Relaxed surfaces of SrO (Fm-3m)

Miller indices refer to the conventional cell with roughly a = 5.2 Å. A slab's termination, or an adsorbate's site, needn't be the most stable one. Unless it was free, the lattice is the bulk crystal's, which may come from another functional.

A (310) slab (30 O and 30 Sr atoms), relaxed in r2SCAN:
60
Lattice="5.1598 0 0 0 16.3168 0 0 0 27.6376" pbc="T T F"
Sr 0 0.297 7.745
O 2.58 0.294 7.837
Sr 2.58 10.825 8.54
O 0 2.496 8.641
Sr 2.58 2.554 8.611
O 0 10.829 8.623
Sr 0 4.899 9.42
Sr 0 13.057 9.421
O 2.58 4.901 9.482
O 2.58 13 9.455
Sr 2.58 15.499 10.003
O 0 15.561 9.987
Sr 2.58 7.247 10.192
O 0 7.228 10.268
Sr 0 9.709 10.792
O 2.58 9.764 10.781
Sr 0 1.635 11.01
O 2.58 1.661 10.987
O 0 4.075 11.817
Sr 2.58 4.059 11.845
Sr 2.58 12.242 11.801
O 0 12.283 11.776
Sr 0 6.527 12.618
O 2.58 6.562 12.569
Sr 0 14.697 12.591
O 2.58 14.684 12.617
Sr 2.58 8.994 13.35
O 0 0.823 13.423
Sr 2.58 0.809 13.43
O 0 8.993 13.368
Sr 0 11.429 14.208
O 2.58 11.415 14.215
Sr 0 3.244 14.288
O 2.58 3.245 14.27
Sr 2.58 5.711 15.02
O 0 13.87 15.021
Sr 2.58 13.857 15.046
O 0 5.676 15.069
Sr 0 8.179 15.793
O 2.58 8.162 15.82
Sr 0 16.312 15.836
O 2.58 16.271 15.862
Sr 2.58 10.603 16.628
O 0 10.577 16.65
Sr 2.58 2.529 16.845
O 0 2.474 16.856
Sr 0 4.99 17.446
O 2.58 5.009 17.37
Sr 0 13.056 17.635
O 2.58 12.994 17.651
O 0 7.337 18.155
Sr 2.58 7.339 18.218
Sr 2.58 15.498 18.217
O 0 15.555 18.182
O 2.58 1.408 19.015
Sr 0 9.684 19.027
O 2.58 9.742 18.996
Sr 0 1.412 19.098
O 0 11.944 19.801
Sr 2.58 11.94 19.893

A (110) slab (18 O and 18 Sr atoms), relaxed in r2SCAN:
36
Lattice="5.1598 0 0 0 7.2971 0 0 0 31.8185" pbc="T T F"
Sr 0 0 7.876
O 2.58 0 7.945
O 0 1.689 9.593
Sr 2.58 1.744 9.569
O 0 5.609 9.593
Sr 2.58 5.553 9.571
Sr 0 3.649 11.219
O 2.58 3.649 11.284
Sr 0 0 11.431
O 2.58 7.296 11.356
O 0 1.847 13.19
Sr 2.58 1.844 13.175
O 0 5.451 13.192
Sr 2.58 5.453 13.182
Sr 0 -0.001 15.008
O 2.58 0.005 14.977
Sr 0 3.649 14.981
O 2.58 3.644 14.989
O 0 1.819 16.841
Sr 2.58 1.825 16.811
O 0 5.478 16.829
Sr 2.58 5.472 16.838
Sr 0 3.668 18.636
O 2.58 3.67 18.627
Sr 0 7.277 18.643
O 2.58 7.275 18.628
Sr 2.58 1.825 20.388
O 0 1.825 20.462
O 0 5.472 20.535
Sr 2.58 5.472 20.6
Sr 0 0.08 22.249
O 2.58 0.136 22.225
O 2.58 3.513 22.225
Sr 0 3.568 22.248
O 0 1.824 23.873
Sr 2.58 1.825 23.942
